Relaxed structures from a DFT study of the reaction O-SiMe2(NMe2)* + OH → O-SiMe(NMe2)(CH2)* + H2O (hydrogen abstraction by a radical; following O-H* + SiMe2(NMe2)2 → O-SiMe2(NMe2)* + HNMe2; the grafted Si is bonded to one O of the surface) on α-cristobalite SiO2(101) with 4.9 single silanols per nm²

They can include metastable forms and reference structures, such as a clean host or a free molecule. Learned potentials proposed many of the starting structures, and made any amorphous part.

A slab (C4H26NO64Si33, net moment 1 μB), relaxed in r2SCAN+rVV10 with the first 40 atoms held:
128
Lattice="12.8567 0 0 -2.0524 12.6918 0 0 0 27.5" pbc="T T F"
H 7.08 2.814 6
H 3.353 5.987 6
H -0.375 9.16 6
H 8.755 12.333 6
H 1.73 0.184 6.474
H 10.859 3.357 6.474
H 7.132 6.53 6.474
H 3.405 9.703 6.474
O 5.86 1.102 7.332
O 2.133 4.275 7.332
O 11.262 7.448 7.332
O 7.535 10.621 7.332
Si 6.589 2.542 7.355
Si 2.862 5.715 7.355
Si -0.866 8.888 7.355
Si 8.264 12.061 7.355
Si 2.254 0.294 7.843
O 9.266 0.518 7.774
Si 11.383 3.467 7.843
O 5.539 3.691 7.774
Si 7.656 6.64 7.843
O 1.812 6.864 7.774
Si 3.929 9.813 7.843
O 10.942 10.037 7.774
O 0 2.816 7.898
O 9.129 5.989 7.898
O 5.402 9.162 7.898
O 1.675 12.335 7.898
Si 5.232 0.017 8.345
O 2.383 1.84 8.29
Si 1.505 3.19 8.345
O 11.512 5.013 8.29
Si 10.634 6.363 8.345
O 7.785 8.186 8.29
Si 6.907 9.536 8.345
O 4.058 11.358 8.29
O 7.806 2.577 8.414
O 4.078 5.75 8.414
O 0.351 8.923 8.414
O 9.48 12.096 8.414
Si 9.107 1.721 8.848
O 10.408 2.677 8.863
Si 5.376 4.888 8.854
O 6.678 5.846 8.865
Si 1.651 8.069 8.862
O 2.957 9.018 8.862
Si 10.775 11.238 8.85
O -0.775 12.189 8.866
O 5.286 0.652 9.822
O 1.533 3.827 9.827
O 10.661 7.005 9.823
O 6.906 10.161 9.833
O 8.929 1.15 10.348
O 5.181 4.285 10.342
O 10.528 10.673 10.342
O 1.466 7.553 10.386
Si 4.593 0.376 11.247
O 0.068 2.162 11.234
O 9.162 5.362 11.219
O 1.771 11.645 11.189
Si 0.867 3.572 11.268
Si 9.975 6.763 11.257
O 5.479 8.522 11.315
Si 6.26 9.941 11.293
O 3.553 1.579 11.543
O -0.138 4.789 11.609
O 8.972 7.98 11.593
O 5.258 11.162 11.63
Si 9.399 1.387 11.878
Si 5.64 4.489 11.883
Si 1.912 7.749 11.937
Si 11.047 10.865 11.862
O -0.337 10.239 12.006
O 7.124 3.908 12.139
O 10.859 0.762 12.152
O 9.528 2.957 12.236
O 5.727 6.056 12.239
O 3.38 7.133 12.189
O -1.68 12.428 12.258
O 5.729 0.41 12.4
Si 12.411 1.121 12.374
O 2.024 3.557 12.4
Si 8.665 4.316 12.359
O 11.127 6.752 12.392
Si 4.941 7.455 12.418
O 2.006 9.299 12.396
O 7.442 9.974 12.397
Si 1.172 10.69 12.368
Si 3.34 2.667 12.723
Si 8.748 9.094 12.75
O 8.326 0.642 12.824
O 4.606 3.672 12.829
Si -0.396 5.91 12.75
O 10.027 10.08 12.846
Si 5.036 12.295 12.763
O 0.854 6.929 12.853
O 1.237 11.534 13.743
O -0.206 1.806 13.838
O 8.892 5.005 13.823
O 5.182 8.035 13.914
H 3.146 0.891 14.041
O 3.042 1.858 14.109
H 9.802 4.975 14.15
H 0.704 1.767 14.164
O -0.74 5.176 14.166
H 6.097 8.211 14.17
O 8.404 8.356 14.162
O 4.87 11.582 14.196
H -0.397 4.284 14.29
H 8.707 7.447 14.268
H 1.909 11.349 14.501
H 3.568 9.303 15.028
H 5.262 1.57 15.359
H 1.876 9.202 15.538
Si 4.309 11.932 15.699
C 2.855 9.623 15.787
N 2.765 11.091 15.819
C 6.057 1.04 15.878
H 6.705 1.68 16.468
H 5.753 10.231 16.734
H 0.844 11.122 16.665
H 3.164 9.216 16.757
H 6.49 11.828 16.822
C 5.546 11.288 16.916
C 1.836 11.538 16.861
H 1.76 12.626 16.858
H 2.149 11.213 17.861
H 5.198 11.395 17.946
